Relaxed structures from a DFT study of an adlayer of SiH on Si-terminated CoSi2(111)

They can include metastable forms and reference structures, such as a clean host or a free molecule. Learned potentials proposed many of the starting structures, and made any amorphous part.

A slab (Co36H15Si87), relaxed in rev-vdW-DF2 with the first 54 atoms held:
138
Lattice="11.3475 0 0 -5.6737 9.8272 0 0 0 27.5" pbc="T T F"
Si 0 2.184 6
Si 3.783 2.184 6
Si 7.565 2.184 6
Si -1.891 5.46 6
Si 1.891 5.46 6
Si 5.674 5.46 6
Si -3.782 8.735 6
Si 0 8.735 6
Si 3.783 8.735 6
Co 1.891 1.092 6.772
Co 5.674 1.092 6.772
Co 9.456 1.092 6.772
Co 0 4.368 6.772
Co 3.783 4.368 6.772
Co 7.565 4.368 6.772
Co -1.891 7.643 6.772
Co 1.891 7.643 6.772
Co 5.674 7.643 6.772
Si 0 0 7.544
Si 3.783 0 7.544
Si 7.565 0 7.544
Si -1.891 3.276 7.544
Si 1.891 3.276 7.544
Si 5.674 3.276 7.544
Si -3.783 6.552 7.544
Si 0 6.552 7.544
Si 3.783 6.552 7.544
Si 1.891 1.092 9.088
Si 5.674 1.092 9.088
Si 9.456 1.092 9.088
Si 0 4.368 9.088
Si 3.783 4.368 9.088
Si 7.565 4.368 9.088
Si -1.891 7.643 9.088
Si 1.891 7.643 9.088
Si 5.674 7.643 9.088
Co 0 0 9.861
Co 3.783 0 9.861
Co 7.565 0 9.861
Co -1.891 3.276 9.861
Co 1.891 3.276 9.861
Co 5.674 3.276 9.861
Co -3.783 6.552 9.861
Co 0 6.552 9.861
Co 3.783 6.552 9.861
Si 0 2.184 10.633
Si 3.783 2.184 10.633
Si 7.565 2.184 10.633
Si -1.891 5.46 10.633
Si 1.891 5.46 10.633
Si 5.674 5.46 10.633
Si -3.782 8.735 10.633
Si 0 8.735 10.633
Si 3.783 8.735 10.633
Si 3.764 0.015 12.135
Si 7.535 6.544 12.149
Si 7.568 0.006 12.159
Si 1.912 3.284 12.169
Si 5.661 3.29 12.157
Si 9.435 3.294 12.178
Si 0.001 6.548 12.15
Si 3.784 6.548 12.163
Si -5.658 9.802 12.17
Co 0.007 2.179 12.907
Co 3.788 2.174 13.016
Co 7.537 2.196 13.014
Co -1.91 5.49 13.007
Co 1.891 5.483 12.977
Co 5.65 5.458 12.997
Co -3.767 8.722 13.037
Co -0.017 8.745 12.971
Co 3.778 8.721 12.974
Si -1.896 7.637 13.636
Si 1.877 1.096 13.713
Si 5.664 1.102 13.698
Si 9.464 1.1 13.668
Si -0.004 4.368 13.659
Si 3.757 4.368 13.741
Si 7.552 4.394 13.742
Si 1.887 7.643 13.723
Si 5.671 7.635 13.733
Si 0.021 2.188 15.147
Si -0.034 8.72 15.134
Si 3.799 8.718 15.219
Si 3.793 2.148 15.28
Si 7.513 2.21 15.273
Si -1.88 5.548 15.301
Si 1.865 5.492 15.253
Si 5.652 5.459 15.259
Si -3.71 8.692 15.295
Co 9.504 1.122 16.046
Co -0.029 4.332 15.964
Co 1.867 1.071 16.156
Co 3.722 4.311 16.164
Co 7.505 4.419 16.215
Co 5.715 7.627 16.214
Co 1.844 7.72 16.219
Co 5.664 1.016 16.502
Si 5.656 9.811 16.532
Si 7.726 0.105 16.6
Si 9.404 3.335 16.579
Si 3.674 0.043 16.738
Si 1.78 3.247 16.715
Si 5.642 3.273 16.688
Si 3.808 6.538 16.697
Si -3.704 6.593 16.704
Co -1.683 7.667 16.7
Si 0.126 6.267 16.967
Si 0.207 8.757 17.532
Si -0.194 3.467 18.181
Si 9.979 1.397 18.3
Si 3.514 4.715 18.323
Si 2.566 7.561 18.43
Si 2.085 1.076 18.489
Si 7.332 4.431 18.533
Si 5.958 7.694 18.542
Si 5.498 1.494 18.821
H 2.083 4.771 19.005
Si -1.891 7.661 18.98
H 0.519 8.798 19.004
H 2.422 2.414 19.126
H 3.204 8.75 19.102
H 8.823 1.443 19.256
H 8.123 3.388 19.273
Si 0.919 6.18 19.291
H 4.873 6.994 19.331
Si 0.241 0.045 19.419
H -0.502 4.352 19.367
H 6.831 1.244 19.484
Si 5.236 3.767 19.547
Si 3.832 0.071 19.745
Si -3.719 6.456 19.691
H -0.593 7.035 19.745
H 0.99 5.687 20.711
H 0.107 0.152 20.917
H 5.268 3.924 21.046
H 3.55 0.322 21.204
H 7.308 6.38 21.161
